Relaxed structures from a DFT study of an adlayer of CO on Si-terminated TiSi(210) (axes b < c < a)

They can include metastable forms and reference structures, such as a clean host or a free molecule. Learned potentials proposed many of the starting structures, and made any amorphous part.

A slab (C14O14Si32Ti32), relaxed in rev-vdW-DF2 with the first 36 atoms held:
92
Lattice="10.9641 0 0 -4.5495 8.8918 0 0 0 25" pbc="T T F"
Si -0.157 1.901 6
Si 4.657 3.206 6
Si -2.432 6.347 6
Si 2.382 7.652 6
Ti 2.087 3.151 6.142
Ti 6.984 4.295 6.142
Ti -0.188 7.597 6.142
Ti 4.709 8.741 6.142
Ti 1.447 0.019 6.636
Ti 6.344 1.162 6.636
Ti -0.828 4.465 6.636
Ti 4.069 5.608 6.636
Si 3.774 1.107 6.778
Si 8.588 2.413 6.778
Si 1.499 5.553 6.778
Si 6.313 6.859 6.778
Si 8.401 0.67 8.426
Si 2.251 1.975 8.426
Si 6.126 5.116 8.426
Si -0.024 6.421 8.426
Ti -0.319 1.92 8.568
Ti 4.578 3.064 8.568
Ti -2.594 6.366 8.568
Ti 2.303 7.51 8.568
Ti 7.73 3.234 9.062
Ti 1.663 4.377 9.062
Ti 5.455 7.68 9.062
Ti -0.612 8.823 9.062
Si 6.182 1.181 9.204
Si -0.907 4.322 9.204
Si 3.907 5.627 9.204
Si -3.182 8.768 9.204
Si -0.155 0.744 10.852
Si 3.72 3.885 10.852
Si -2.43 5.19 10.852
Si 1.445 8.331 10.852
Ti 8.236 0.674 11.004
Ti 2.157 1.829 11.029
Ti 5.959 5.127 11.005
Ti -0.108 6.283 11.015
Ti -2.978 7.617 11.447
Ti 5.35 2.026 11.474
Ti -0.754 3.131 11.509
Ti 3.04 6.433 11.512
Si 7.647 3.113 11.635
Si 1.494 4.341 11.646
Si 5.393 7.538 11.68
Si -0.751 8.864 11.688
Si -0.948 7.123 13.339
Si 3.818 8.369 13.328
Ti -0.287 0.563 13.425
Si 1.313 2.642 13.442
Ti 3.584 3.875 13.412
Si 6.137 3.998 13.354
Ti -2.49 5.022 13.424
Ti 1.273 8.348 13.406
Ti 7.732 1.888 13.917
Ti 0.608 5.21 13.928
Si 5.148 1.876 14.023
Si -3.231 7.418 13.985
Si 2.834 6.306 14.082
Ti 2.837 0.686 14.254
Si -0.95 3.092 14.269
Ti 5.389 6.375 14.378
C 5.892 8.09 15.142
C 3.93 3.802 15.44
C 1.487 8.266 15.448
C -2.561 5.043 15.468
C -0.202 6.187 15.528
O 10.662 0.291 15.636
C 6.859 2.663 15.591
C 8.221 0.964 15.67
C 1.891 1.68 15.72
C 1.384 4.753 15.758
C -2.393 8.331 15.762
C 3.964 0.984 15.924
C 3.975 6.553 15.876
C -0.851 2.942 16.163
C 5.984 5.914 16.32
O 4.069 3.759 16.587
O -2.539 5.042 16.622
O -0.467 6.595 16.577
O 1.572 8.217 16.595
O 1.484 2.075 16.731
O 6.56 3.014 16.661
O 8.386 0.603 16.753
O -2.664 7.944 16.832
O 1.629 4.671 16.885
O 3.492 6.653 16.934
O 4.356 1.131 17.004
O -1.028 2.953 17.289
O 6.114 5.874 17.458

A slab (C16O16Si32Ti32), relaxed in rev-vdW-DF2 with the first 36 atoms held:
96
Lattice="10.9641 0 0 -4.5495 8.8918 0 0 0 25" pbc="T T F"
Si -0.157 1.901 6
Si 4.657 3.206 6
Si -2.432 6.347 6
Si 2.382 7.652 6
Ti 2.087 3.151 6.142
Ti 6.984 4.295 6.142
Ti -0.188 7.597 6.142
Ti 4.709 8.741 6.142
Ti 1.447 0.019 6.636
Ti 6.344 1.162 6.636
Ti -0.828 4.465 6.636
Ti 4.069 5.608 6.636
Si 3.774 1.107 6.778
Si 8.588 2.413 6.778
Si 1.499 5.553 6.778
Si 6.313 6.859 6.778
Si 8.401 0.67 8.426
Si 2.251 1.975 8.426
Si 6.126 5.116 8.426
Si -0.024 6.421 8.426
Ti -0.319 1.92 8.568
Ti 4.578 3.064 8.568
Ti -2.594 6.366 8.568
Ti 2.303 7.51 8.568
Ti 7.73 3.234 9.062
Ti 1.663 4.377 9.062
Ti 5.455 7.68 9.062
Ti -0.612 8.823 9.062
Si 6.182 1.181 9.204
Si -0.907 4.322 9.204
Si 3.907 5.627 9.204
Si -3.182 8.768 9.204
Si -0.155 0.744 10.852
Si 3.72 3.885 10.852
Si -2.43 5.19 10.852
Si 1.445 8.331 10.852
Ti 8.239 0.673 11.012
Ti 2.165 1.839 11.013
Ti 5.965 5.119 11.012
Ti -0.11 6.285 11.013
Ti 5.31 1.993 11.514
Ti -0.756 3.142 11.511
Ti 3.035 6.439 11.514
Ti -3.031 7.588 11.511
Si 7.646 3.098 11.615
Si 1.508 4.384 11.619
Si 5.372 7.544 11.615
Si -0.767 8.83 11.619
Si 1.333 2.693 13.328
Si 6.175 3.947 13.329
Si -0.941 7.139 13.327
Si 3.9 8.393 13.33
Ti -0.134 0.56 13.439
Ti 3.583 4.004 13.44
Ti -2.409 5.006 13.439
Ti 1.308 8.45 13.439
Ti 2.961 0.806 13.894
Ti 7.869 1.925 13.889
Ti 0.686 5.253 13.895
Ti 5.595 6.371 13.89
Si 5.207 1.977 14.294
Si -0.832 3.064 14.292
Si 2.932 6.423 14.294
Si -3.106 7.51 14.292
C 8.557 0.629 15.266
C 2.315 2.118 15.274
C 6.282 5.075 15.267
C 0.039 6.562 15.274
C 0.283 0.459 15.426
C 3.745 4.406 15.426
C -1.992 4.904 15.425
C 1.47 8.851 15.425
C 3.246 0.314 15.855
C 7.638 2.443 15.851
C 0.971 4.76 15.855
C 5.363 6.889 15.851
C 5.056 2.317 16.21
C -0.649 2.744 16.203
C 2.781 6.763 16.209
C -2.923 7.188 16.204
O 8.714 0.113 16.311
O 1.988 2.551 16.316
O 6.438 4.559 16.311
O -0.288 6.996 16.316
O 6.038 0.117 16.581
O 0.421 0.38 16.581
O 3.764 4.563 16.581
O -1.855 4.824 16.581
O 3.243 0.294 17.012
O 7.621 2.451 17.007
O 0.968 4.741 17.012
O 5.346 6.898 17.008
O 4.831 2.402 17.32
O -0.703 2.51 17.314
O 2.556 6.848 17.319
O -2.977 6.955 17.314

A slab (C16O16Si32Ti32), relaxed in rev-vdW-DF2 with the first 36 atoms held:
96
Lattice="10.9641 0 0 -4.5495 8.8918 0 0 0 25" pbc="T T F"
Si -0.157 1.901 6
Si 4.657 3.206 6
Si -2.432 6.347 6
Si 2.382 7.652 6
Ti 2.087 3.151 6.142
Ti 6.984 4.295 6.142
Ti -0.188 7.597 6.142
Ti 4.709 8.741 6.142
Ti 1.447 0.019 6.636
Ti 6.344 1.162 6.636
Ti -0.828 4.465 6.636
Ti 4.069 5.608 6.636
Si 3.774 1.107 6.778
Si 8.588 2.413 6.778
Si 1.499 5.553 6.778
Si 6.313 6.859 6.778
Si 8.401 0.67 8.426
Si 2.251 1.975 8.426
Si 6.126 5.116 8.426
Si -0.024 6.421 8.426
Ti -0.319 1.92 8.568
Ti 4.578 3.064 8.568
Ti -2.594 6.366 8.568
Ti 2.303 7.51 8.568
Ti 7.73 3.234 9.062
Ti 1.663 4.377 9.062
Ti 5.455 7.68 9.062
Ti -0.612 8.823 9.062
Si 6.182 1.181 9.204
Si -0.907 4.322 9.204
Si 3.907 5.627 9.204
Si -3.182 8.768 9.204
Si -0.155 0.744 10.852
Si 3.72 3.885 10.852
Si -2.43 5.19 10.852
Si 1.445 8.331 10.852
Ti 8.238 0.667 11.002
Ti 2.156 1.843 11.005
Ti 5.964 5.113 11.002
Ti -0.118 6.288 11.004
Ti 5.334 2.002 11.516
Ti -0.738 3.156 11.523
Ti 3.062 6.449 11.51
Ti -3.012 7.602 11.523
Si 7.653 3.088 11.661
Si 1.501 4.402 11.673
Si 5.38 7.534 11.662
Si -0.774 8.845 11.67
Si 6.128 3.94 13.34
Si 3.852 8.384 13.34
Ti -0.279 0.608 13.385
Si 1.302 2.664 13.352
Ti 3.54 3.856 13.384
Ti -2.552 5.053 13.385
Si -0.97 7.106 13.351
Ti 1.265 8.301 13.383
Si 5.11 1.855 14.073
Ti 7.723 1.864 14.141
Si -0.976 3.054 14.089
Si 2.834 6.299 14.066
Ti 5.446 6.309 14.145
Si -3.253 7.498 14.086
Ti 2.817 0.722 14.175
Ti 0.542 5.168 14.197
C -0.299 0.981 15.406
C 3.825 3.622 15.408
C -2.572 5.432 15.405
C 1.548 8.069 15.406
C 8.182 0.651 15.698
C 2.107 1.802 15.736
C 6.29 1.986 15.688
C -0.185 3.932 15.732
C 5.906 5.094 15.699
C 4.016 6.433 15.688
C -2.46 8.378 15.716
C 8.282 2.802 15.839
C -0.165 6.247 15.762
C 6.01 7.242 15.845
C 3.906 0.631 15.875
C 1.63 5.072 15.898
O -0.319 1.124 16.552
O 3.94 3.522 16.552
O -2.596 5.577 16.551
O 1.664 7.974 16.551
O 8.36 0.193 16.739
O 6.086 4.636 16.74
O 6.031 2.043 16.831
O 1.843 2.214 16.778
O 3.751 6.494 16.829
O -0.43 6.661 16.803
O -0.3 3.67 16.869
O -2.571 8.125 16.856
O 4.197 0.572 16.989
O 8.393 3.068 16.957
O 1.926 5.01 17.01
O 6.124 7.506 16.962

A slab (C16O16Si32Ti32), relaxed in rev-vdW-DF2 with the first 36 atoms held:
96
Lattice="10.9641 0 0 -4.5495 8.8918 0 0 0 25" pbc="T T F"
Si -0.157 1.901 6
Si 4.657 3.206 6
Si -2.432 6.347 6
Si 2.382 7.652 6
Ti 2.087 3.151 6.142
Ti 6.984 4.295 6.142
Ti -0.188 7.597 6.142
Ti 4.709 8.741 6.142
Ti 1.447 0.019 6.636
Ti 6.344 1.162 6.636
Ti -0.828 4.465 6.636
Ti 4.069 5.608 6.636
Si 3.774 1.107 6.778
Si 8.588 2.413 6.778
Si 1.499 5.553 6.778
Si 6.313 6.859 6.778
Si 8.401 0.67 8.426
Si 2.251 1.975 8.426
Si 6.126 5.116 8.426
Si -0.024 6.421 8.426
Ti -0.319 1.92 8.568
Ti 4.578 3.064 8.568
Ti -2.594 6.366 8.568
Ti 2.303 7.51 8.568
Ti 7.73 3.234 9.062
Ti 1.663 4.377 9.062
Ti 5.455 7.68 9.062
Ti -0.612 8.823 9.062
Si 6.182 1.181 9.204
Si -0.907 4.322 9.204
Si 3.907 5.627 9.204
Si -3.182 8.768 9.204
Si -0.155 0.744 10.852
Si 3.72 3.885 10.852
Si -2.43 5.19 10.852
Si 1.445 8.331 10.852
Ti 8.241 0.658 11.022
Ti 2.166 1.837 11.008
Ti 5.967 5.113 11.012
Ti -0.117 6.293 11.018
Ti 3.038 6.448 11.444
Ti 5.318 1.998 11.497
Ti -0.76 3.139 11.489
Ti -2.999 7.604 11.496
Si 7.645 3.093 11.635
Si 1.498 4.378 11.6
Si -0.755 8.858 11.642
Si 5.413 7.523 11.656
Si 1.312 2.705 13.325
Si -0.942 7.171 13.336
Si 3.915 8.377 13.326
Ti 3.558 3.918 13.384
Si 6.19 3.948 13.353
Ti -0.178 0.581 13.465
Ti -2.418 5.018 13.485
Ti 1.298 8.453 13.458
Ti 7.889 1.897 13.937
Ti 0.63 5.246 13.907
Ti 2.961 0.854 13.957
Si 2.853 6.383 13.985
Si -0.847 3.093 14.088
Ti 5.553 6.379 14.151
Si 5.263 1.953 14.328
Si -3.1 7.6 14.316
C 4.179 5.239 14.975
C 8.327 0.478 15.297
C -0.231 6.387 15.331
C 2.24 2.125 15.36
C -0.023 0.737 15.532
C -1.95 4.673 15.493
C 6.376 5.142 15.502
C 1.382 8.455 15.531
O 3.772 4.247 15.603
C 1.385 5.043 15.849
C 3.24 0.347 15.921
C 7.813 2.377 15.94
C 5.106 2.385 16.218
C 5.205 6.903 16.194
C -3.049 7.25 16.175
O 3.92 8.786 16.305
O 1.897 2.631 16.354
O -0.585 6.827 16.355
O 6.48 4.523 16.485
O -1.768 4.573 16.638
O 0.021 0.794 16.683
O 1.432 8.454 16.682
O 1.624 5.205 16.964
O 3.262 0.302 17.078
O 7.866 2.385 17.092
O 4.969 2.311 17.347
O 5.078 6.76 17.328
O -3.13 7.093 17.304
C 0.095 2.995 19.016
O -0.749 6.404 19.539
C 0.092 7.165 19.561
O 0.977 2.883 19.719
